Relaxed surfaces of WK2O4 (C2/m)

Miller indices refer to the conventional cell with roughly a = 12.4 Å, b = 6.1 Å, c = 7.5 Å, beta = 115.9°. A slab's termination, or an adsorbate's site, needn't be the most stable one. Unless it was free, the lattice is the bulk crystal's, which may come from another functional.

A (20-1) slab (8 K, 16 O and 4 W atoms), relaxed in r2SCAN:
28
Lattice="6.087 0 0 3.0435 7.3878 0 0 0 26.2064" pbc="T T F"
K 6.087 5.441 7.959
O 3.044 6.022 8.736
O 1.559 3.579 9.001
O 4.529 3.579 9.001
K 6.087 1.312 9.101
O 3.044 0.226 9.246
W 3.044 4.421 9.516
W 3.044 0.497 10.999
O 3.044 4.588 11.293
O 1.585 1.412 11.458
O 4.502 1.412 11.458
K 6.087 3.674 11.506
O 6.087 6.34 11.899
K 3.044 6.877 12.714
K 3.044 2.96 13.493
O 6.087 3.497 14.307
O 1.458 1.037 14.748
O 4.629 1.037 14.748
K 6.087 6.163 14.701
O 3.044 5.249 14.913
W 6.087 1.952 15.207
W 3.044 5.416 16.691
O 6.087 2.223 16.961
K 3.044 1.137 17.105
O 4.529 6.257 17.205
O 7.646 6.257 17.205
O 3.044 3.815 17.47
K 6.087 4.396 18.248

A (001) slab (8 K, 16 O and 4 W atoms), relaxed in r2SCAN:
28
Lattice="6.087 0 0 -3.0435 6.1897 0 0 0 27.564" pbc="T T F"
O 3.044 3.287 7.858
O 0 0.079 7.959
K 0 2.716 8.656
K 3.044 0.689 8.837
W 3.044 4.745 8.878
O -1.576 4.677 9.895
O 1.576 4.677 9.895
O 1.451 1.528 10.889
O 4.636 1.528 10.889
W 0 1.435 11.917
K 0 5.517 11.978
K 3.044 3.44 12.108
O 3.044 6.09 12.823
O 0 2.851 13.001
O 3.044 0.072 14.563
O 3.044 3.023 14.741
K 3.044 5.673 15.456
W 3.044 1.488 15.647
K 0 3.596 15.586
O 1.593 1.395 16.675
O 4.494 1.395 16.675
O -1.576 4.436 17.669
O 1.576 4.436 17.669
K 0 2.234 18.727
W 3.044 4.368 18.686
K 3.044 0.207 18.908
O 3.044 2.844 19.605
O 3.044 5.826 19.706

A (11-1) slab (12 K, 24 O and 6 W atoms), relaxed in r2SCAN:
42
Lattice="6.8975 0 0 1.2801 7.8869 0 0 0 28.7944" pbc="T T F"
K 1.832 3.66 7.91
O 3.021 1.228 8.204
O 4.113 4.835 8.404
K 5.775 0.156 8.575
O 6.166 2.749 8.804
O 6.902 5.475 9.154
W 5.533 4.329 9.336
W 2.663 1.051 9.927
O 2.532 7.87 10.157
O 2.199 2.658 10.547
O 4.136 0.473 10.771
K 2.31 5.358 10.954
O 5.057 4.223 11.052
K 6.581 1.899 11.63
K 5.927 6.399 12.493
O 0.74 4.145 12.932
K 3.427 2.984 13.105
O 1.354 7.697 13.232
O 3.476 5.697 13.541
O 2.81 0.564 14.121
W 2.794 7.222 14.167
W 7.154 3.918 14.627
O 5.859 2.688 14.674
O 6.473 5.442 15.253
O 1.698 3.442 15.562
K 5.242 0.269 15.69
O 2.312 6.995 15.862
K 4.022 4.741 16.302
K 2.087 1.354 17.165
O 4.892 6.917 17.742
K 7.639 5.781 17.841
O 4.533 2.78 18.023
O 6.47 0.595 18.248
O 7.417 3.27 18.638
W 6.006 2.202 18.868
W 4.415 6.811 19.459
O 3.047 5.665 19.64
O 2.502 0.504 19.99
K 2.894 3.096 20.22
O 5.836 6.305 20.39
O 5.648 2.025 20.59
K 1.219 7.479 20.884

A (100) slab (8 K, 16 O and 4 W atoms), relaxed in r2SCAN:
28
Lattice="6.087 0 0 0 7.5303 0 0 0 26.529" pbc="T T F"
K 0 3.211 7.919
O 3.044 2.486 8.552
O 1.605 4.927 9.149
O 4.482 4.927 9.149
K 3.044 7.489 9.435
W 3.044 3.961 9.554
O 0 1.411 9.688
O 3.044 3.641 11.313
W 0 0.833 11.367
K 0 4.772 11.423
O 1.455 7.365 11.631
O 4.632 7.365 11.631
O 0 2.221 12.484
K 3.044 1.722 13.22
K 3.044 5.808 13.309
O 0 5.31 14.045
O 1.455 0.165 14.898
O 4.632 0.165 14.898
K 0 2.759 15.106
O 3.044 3.89 15.216
W 0 6.698 15.162
O 0 6.12 16.841
W 3.044 3.569 16.975
K 3.044 0.041 17.094
O 1.605 2.604 17.38
O 4.482 2.604 17.38
O 3.044 5.044 17.977
K 0 4.319 18.61
